Relaxed crystal structures

Ni3PdGe4 (P21/m), relaxed in r2SCAN:
{"group": "P2_1/m", "cell": {"a": 5.424, "b": 3.486, "c": 11.871, "beta": 90.2}, "sites": [["Ni", "2e", 0.0015, 0.25, 0.3511], ["Ni", "2e", 0.5061, 0.25, 0.8984], ["Ni", "2e", 0.5048, 0.25, 0.4093], ["Pd", "2e", 0.0039, 0.25, 0.8427], ["Ge", "2e", 0.1889, 0.25, 0.542], ["Ge", "2e", 0.2114, 0.25, 0.0404], ["Ge", "2e", 0.6731, 0.25, 0.2176], ["Ge", "2e", 0.6876, 0.25, 0.6958]]}

Ni3PdSn4 (P21/m), relaxed in r2SCAN:
{"group": "P2_1/m", "cell": {"a": 5.18, "b": 3.973, "c": 13.827, "beta": 90.15}, "sites": [["Ni", "2e", 0.0002, 0.25, 0.3765], ["Ni", "2e", 0.5001, 0.25, 0.8702], ["Ni", "2e", 0.4994, 0.25, 0.38], ["Pd", "2e", 0.0001, 0.25, 0.8739], ["Sn", "2e", 0.2455, 0.25, 0.5421], ["Sn", "2e", 0.2764, 0.25, 0.0412], ["Sn", "2e", 0.7343, 0.25, 0.216], ["Sn", "2e", 0.7445, 0.25, 0.7014]]}

Ni3PtGe4 (P21/m), relaxed in r2SCAN:
{"group": "P2_1/m", "cell": {"a": 5.39, "b": 3.533, "c": 11.85, "beta": 90.14}, "sites": [["Ni", "2e", 0.0015, 0.25, 0.351], ["Ni", "2e", 0.5043, 0.25, 0.8985], ["Ni", "2e", 0.5048, 0.25, 0.4083], ["Pt", "2e", 0.0027, 0.25, 0.8439], ["Ge", "2e", 0.1889, 0.25, 0.5424], ["Ge", "2e", 0.2107, 0.25, 0.0422], ["Ge", "2e", 0.6746, 0.25, 0.2169], ["Ge", "2e", 0.6886, 0.25, 0.6938]]}
